Relaxed structures from a DFT study of an adlayer of CH3C on Si/Ti-terminated Ti5Si3(0001)

They can include metastable forms and reference structures, such as a clean host or a free molecule. Learned potentials proposed many of the starting structures, and made any amorphous part.

A slab (C28H42Si36Ti54, net moment 1 μB), relaxed in rev-vdW-DF2 with the first 48 atoms held:
160
Lattice="12.894 0 0 -6.447 11.1665 0 0 0 25" pbc="T T F"
Si 6.447 0.807 6
Si 2.525 1.458 6
Si 10.369 1.458 6
Ti 0 1.858 6
Ti 4.838 2.793 6
Ti 8.056 2.793 6
Si 0 4.529 6
Si 3.922 5.18 6
Si 8.972 5.18 6
Ti 6.447 5.58 6
Ti -1.609 6.515 6
Ti 1.609 6.515 6
Si 6.447 8.251 6
Si -2.525 8.902 6
Si 2.525 8.902 6
Ti 0 9.303 6
Ti -4.838 10.237 6
Ti 4.838 10.237 6
Ti 4.298 0 7.276
Ti 8.596 0 7.276
Ti -2.149 3.722 7.276
Ti 2.149 3.722 7.276
Ti -4.298 7.444 7.276
Ti 4.298 7.444 7.276
Ti 1.609 0.929 8.552
Ti 11.285 0.929 8.552
Ti 6.447 1.864 8.552
Si 3.922 2.264 8.552
Si 8.972 2.264 8.552
Si 0 2.915 8.552
Ti 4.838 4.651 8.552
Ti 8.056 4.651 8.552
Ti 0 5.586 8.552
Si -2.525 5.987 8.552
Si 2.525 5.987 8.552
Si 6.447 6.637 8.552
Ti -1.609 8.373 8.552
Ti 1.609 8.373 8.552
Ti 6.447 9.308 8.552
Si -3.922 9.709 8.552
Si 3.922 9.709 8.552
Si 0 10.36 8.552
Ti 4.298 0 9.829
Ti 8.596 0 9.829
Ti -2.149 3.722 9.829
Ti 2.149 3.722 9.829
Ti -4.298 7.444 9.829
Ti 4.298 7.444 9.829
Ti -1.561 6.496 11.007
Ti 1.567 6.568 11.008
Ti 0.073 9.29 10.974
Ti 4.917 10.298 10.982
Si 6.443 0.782 11.078
Si 10.357 1.463 11.057
Ti 4.813 2.758 11.111
Ti 8.021 2.855 11.097
Si 0.036 4.501 11.115
Si 3.898 5.138 11.066
Si 8.993 5.249 11.14
Si -2.451 8.883 11.071
Si 2.615 8.931 11.109
Ti -4.736 10.206 11.144
Si 2.521 1.484 11.152
Ti -0.005 1.884 11.162
Ti 6.444 5.632 11.194
Si 6.434 8.263 11.155
Ti -2.116 3.686 12.39
Ti -4.288 7.622 12.423
Ti -2.165 11.118 12.392
Ti 8.623 0.078 12.457
Ti 4.15 7.124 12.638
Ti 2.175 3.903 12.991
Si 4.239 9.446 13.333
Si -0.016 10.475 13.32
Si -2.586 6.225 13.375
Ti -1.127 8.231 13.421
Ti 6.553 1.98 13.512
Si 9.071 2.326 13.525
Ti 11.083 0.711 13.559
Si 4.044 2.195 13.626
Ti -0.317 5.363 13.649
Si 1.915 6.363 13.55
Ti 1.764 8.791 13.595
Ti 1.66 0.777 13.723
Ti 5.201 4.57 13.739
Ti 8.221 4.764 13.673
Si 6.53 6.832 13.684
Ti 6.714 9.559 13.674
Si -0.102 2.659 13.786
Si -3.477 9.575 13.942
C 3.418 5.496 14.091
C -2.546 4.636 14.248
C -3.094 7.763 14.328
C 5.302 8.184 14.331
C -1.63 10.193 14.282
C 3.004 10.42 14.262
C 2.418 2.52 14.522
C 0.512 7.244 14.485
C -0.177 0.968 14.659
C 7.956 1.975 14.936
C 5.37 2.699 14.93
C 0.376 4.054 14.926
C 6.792 5.457 14.947
C -4.756 10.226 15.048
H 10.739 0.741 15.578
C 3.689 5.318 15.56
H 1.959 9.031 15.639
C 2.414 10.073 15.604
C 10.18 4.267 15.694
H 4.698 4.879 15.742
C -3.414 7.518 15.797
C 5.031 8.226 15.834
C -1.486 10.506 15.767
C 11.842 0.819 15.866
H 10.572 3.258 15.893
H 1.59 10.733 15.89
H -0.597 11.132 15.941
C 2.406 2.102 15.979
H 9.116 4.254 15.998
H 2.985 4.621 16.022
C 0.3 7.217 16.011
H -4.423 7.869 16.038
H 3.701 6.255 16.131
H -3.379 6.457 16.052
H 3.965 8.105 16.07
H 3.14 1.327 16.216
H -2.349 11.052 16.165
H 1.424 1.712 16.265
H -0.576 6.619 16.318
H 5.338 9.186 16.282
C 8.254 1.806 16.387
C 5.314 2.708 16.434
C 0.398 4.067 16.432
H -2.226 4.964 16.395
H 5.572 7.443 16.374
H 0.119 8.229 16.411
H -1.371 9.599 16.385
H 3.136 10.029 16.436
H 11.864 1.683 16.549
C 6.91 5.559 16.46
H -2.715 8.035 16.477
H 5.577 11.072 16.451
H 9.257 1.407 16.606
H 1.169 6.811 16.555
C -4.882 10.18 16.561
H 2.615 2.936 16.663
H 6.23 3.158 16.83
H 1.321 4.505 16.841
H -0.405 4.717 16.812
H 7.353 6.509 16.792
H 7.516 1.173 16.907
H 5.251 1.696 16.866
H 8.213 2.783 16.899
H 0.264 3.097 16.931
H 4.488 3.28 16.877
H 7.553 4.772 16.891
H 7.302 9.414 16.921
H 5.948 5.466 16.998
H -5.22 11.136 16.99
H -3.925 9.949 17.055

A slab (C28H42Si36Ti54, net moment 1 μB), relaxed in rev-vdW-DF2 with the first 48 atoms held:
160
Lattice="12.894 0 0 -6.447 11.1665 0 0 0 25" pbc="T T F"
Si 6.447 0.807 6
Si 2.525 1.458 6
Si 10.369 1.458 6
Ti 0 1.858 6
Ti 4.838 2.793 6
Ti 8.056 2.793 6
Si 0 4.529 6
Si 3.922 5.18 6
Si 8.972 5.18 6
Ti 6.447 5.58 6
Ti -1.609 6.515 6
Ti 1.609 6.515 6
Si 6.447 8.251 6
Si -2.525 8.902 6
Si 2.525 8.902 6
Ti 0 9.303 6
Ti -4.838 10.237 6
Ti 4.838 10.237 6
Ti 4.298 0 7.276
Ti 8.596 0 7.276
Ti -2.149 3.722 7.276
Ti 2.149 3.722 7.276
Ti -4.298 7.444 7.276
Ti 4.298 7.444 7.276
Ti 1.609 0.929 8.552
Ti 11.285 0.929 8.552
Ti 6.447 1.864 8.552
Si 3.922 2.264 8.552
Si 8.972 2.264 8.552
Si 0 2.915 8.552
Ti 4.838 4.651 8.552
Ti 8.056 4.651 8.552
Ti 0 5.586 8.552
Si -2.525 5.987 8.552
Si 2.525 5.987 8.552
Si 6.447 6.637 8.552
Ti -1.609 8.373 8.552
Ti 1.609 8.373 8.552
Ti 6.447 9.308 8.552
Si -3.922 9.709 8.552
Si 3.922 9.709 8.552
Si 0 10.36 8.552
Ti 4.298 0 9.829
Ti 8.596 0 9.829
Ti -2.149 3.722 9.829
Ti 2.149 3.722 9.829
Ti -4.298 7.444 9.829
Ti 4.298 7.444 9.829
Si 10.365 1.462 11.03
Si 3.919 5.147 11.023
Ti -1.558 6.479 11.023
Ti 1.561 6.551 11.04
Ti 0.078 9.307 10.988
Ti 4.916 10.295 10.96
Si 6.439 0.791 11.08
Si 2.521 1.494 11.131
Ti 0.007 1.826 11.072
Ti 4.837 2.777 11.106
Ti 8.038 2.831 11.112
Si 6.439 8.263 11.138
Si -2.442 8.887 11.097
Si 2.61 8.908 11.118
Si 0.027 4.476 11.152
Si 8.994 5.232 11.233
Ti 6.452 5.615 11.195
Ti -4.711 10.204 11.195
Ti 4.27 0.013 12.417
Ti 8.635 0.026 12.372
Ti 10.756 3.675 12.433
Ti -4.301 7.597 12.424
Ti 4.109 7.058 12.675
Ti 2.265 4.052 12.809
Si 4.219 9.423 13.292
Si -2.553 6.22 13.363
Ti -1.109 8.242 13.447
Si -0.024 10.531 13.351
Ti 11.097 0.678 13.51
Ti 6.547 2.075 13.507
Si 9.068 2.172 13.496
Si 3.983 2.254 13.587
Si -0.139 2.602 13.571
Si 1.877 6.424 13.611
Ti 1.753 8.843 13.632
Ti 1.657 0.865 13.72
Ti -0.313 5.294 13.705
Si 6.525 6.828 13.72
Ti 6.696 9.568 13.666
Ti 5.17 4.561 13.788
Si -3.51 9.582 13.885
Ti 8.324 4.514 13.985
C 3.383 5.511 14.138
C 3.038 10.455 14.227
C -2.392 4.69 14.319
C -3.117 7.743 14.29
C 5.271 8.18 14.302
C -1.66 10.191 14.286
C -0.18 0.886 14.622
C 1.779 2.762 14.644
C 0.478 7.272 14.563
C 0.879 3.847 14.681
C 7.966 2.588 14.921
C 5.201 2.708 14.924
C 6.81 5.516 15.002
C -4.784 10.179 15.021
H 10.73 0.935 15.546
C 3.678 5.301 15.597
C 2.442 10.263 15.59
H 2.444 0.989 15.717
H 1.852 9.3 15.685
C 11.836 0.891 15.833
C 10.24 4.36 15.757
H 4.735 4.967 15.758
C -3.431 7.538 15.764
C 4.947 8.239 15.794
C -1.586 10.577 15.76
H 1.719 11.047 15.835
C 2.142 2.049 15.911
H -0.336 5.228 15.889
H 4.13 0.185 16.022
H 10.577 3.344 16.005
H 9.151 4.368 16.01
C 0.464 4.474 15.993
H -3.401 6.483 16.041
H -4.44 7.89 15.995
H 3.868 8.142 15.988
H -0.591 10.989 16.001
H 3.067 4.52 16.059
C 0.29 7.512 16.083
H 3.612 6.217 16.2
H 5.257 9.198 16.247
H 0.088 8.573 16.298
C 8.208 2.195 16.366
H 3.006 2.485 16.414
C 5.248 2.729 16.43
H 5.451 7.451 16.358
H -2.732 8.064 16.436
H -1.75 9.726 16.442
H 3.171 10.177 16.413
H 9.201 1.743 16.524
H -0.936 1.779 16.477
H 1.286 4.983 16.509
H -2.217 5.063 16.488
C 6.889 5.66 16.523
H -0.567 6.969 16.52
C -4.933 10.148 16.532
H 5.477 11.159 16.463
H 1.298 2.016 16.612
H 7.47 1.46 16.724
H 0.04 3.712 16.666
H 1.177 7.237 16.681
H 6.156 3.238 16.764
H 7.282 6.637 16.844
H 5.262 1.723 16.88
H 4.427 3.272 16.93
H 7.306 9.335 16.891
H -5.36 11.079 16.937
H 7.551 4.911 16.991
H 5.921 5.54 17.045
H -3.968 10.008 17.049
H 8.151 3.036 17.081
